Relaxed crystal structures

Ni4Pt7 (P-1), relaxed in r2SCAN:
{"group": "P-1", "cell": {"a": 4.627, "b": 4.706, "c": 7.163, "alpha": 95.98, "beta": 90.16, "gamma": 99.33}, "sites": [["Ni", "2i", 0.0936, 0.5437, 0.1839], ["Ni", "2i", 0.1842, 0.0929, 0.3641], ["Pt", "1a", 0, 0, 0], ["Pt", "2i", 0.2625, 0.6436, 0.5451], ["Pt", "2i", 0.3623, 0.1808, 0.7237], ["Pt", "2i", 0.4466, 0.7196, 0.9079]]}

NiRhPt2 (P4/mmm), relaxed in r2SCAN:
{"group": "P4/mmm", "cell": {"a": 2.717, "c": 7.54}, "sites": [["Ni", "1a", 0, 0, 0], ["Rh", "1b", 0, 0, 0.5], ["Pt", "2h", 0.5, 0.5, 0.2368]]}

NiRh3Pt2 (P4/mmm), relaxed in r2SCAN:
{"group": "P4/mmm", "cell": {"a": 2.711, "c": 11.256}, "sites": [["Ni", "1a", 0, 0, 0], ["Pt", "2h", 0.5, 0.5, 0.1576], ["Rh", "2g", 0, 0, 0.3352], ["Rh", "1d", 0.5, 0.5, 0.5]]}

NiRh2Pt2 (I4/mmm), relaxed in r2SCAN:
{"group": "I4/mmm", "cell": {"a": 2.718, "c": 18.673}, "sites": [["Ni", "2a", 0, 0, 0], ["Pt", "4e", 0, 0, 0.4055], ["Rh", "4e", 0, 0, 0.2014]]}

Ni2Rh3Pt3 (Im-3m), relaxed in r2SCAN:
{"group": "Im-3m", "cell": {"a": 7.597}, "sites": [["Ni", "8c", 0.25, 0.25, 0.25], ["Rh", "12e", 0.2454, 0, 0], ["Pt", "12d", 0.25, 0, 0.5]]}

NiPd2Pt2 (P4/mmm), relaxed in r2SCAN:
{"group": "P4/mmm", "cell": {"a": 2.742, "c": 19.007}, "sites": [["Pt", "1a", 0, 0, 0], ["Ni", "2h", 0.5, 0.5, 0.0932], ["Pt", "2g", 0, 0, 0.1835], ["Pd", "2h", 0.5, 0.5, 0.29], ["Pd", "2g", 0, 0, 0.3953], ["Pt", "1d", 0.5, 0.5, 0.5]]}

Ni2Pd2Pt5 (I4/mmm), relaxed in r2SCAN:
{"group": "I4/mmm", "cell": {"a": 2.741, "c": 34.177}, "sites": [["Pt", "2a", 0, 0, 0], ["Ni", "4e", 0, 0, 0.4482], ["Pt", "4e", 0, 0, 0.1023], ["Pt", "4e", 0, 0, 0.3379], ["Pd", "4e", 0, 0, 0.2208]]}

Ni2Pd3Pt5 (P4/mmm), relaxed in r2SCAN:
{"group": "P4/mmm", "cell": {"a": 2.744, "c": 19.029}, "sites": [["Pt", "1a", 0, 0, 0], ["Ni", "2h", 0.5, 0.5, 0.0929], ["Pt", "2g", 0, 0, 0.1833], ["Pt", "2h", 0.5, 0.5, 0.2907], ["Pd", "2g", 0, 0, 0.3958], ["Pd", "1d", 0.5, 0.5, 0.5]]}

Ni2Pd4Pt3 (Cmmm), relaxed in r2SCAN:
{"group": "Cmmm", "cell": {"a": 3.881, "b": 33.927, "c": 3.876}, "sites": [["Pd", "2a", 0, 0, 0], ["Pd", "2c", 0.5, 0, 0.5], ["Pt", "4j", 0, 0.0598, 0.5], ["Pd", "4i", 0, 0.4406, 0], ["Ni", "4i", 0, 0.1102, 0], ["Ni", "4j", 0, 0.3898, 0.5], ["Pt", "4j", 0, 0.1609, 0.5], ["Pt", "4i", 0, 0.3394, 0], ["Pd", "4i", 0, 0.2204, 0], ["Pd", "4j", 0, 0.2796, 0.5]]}
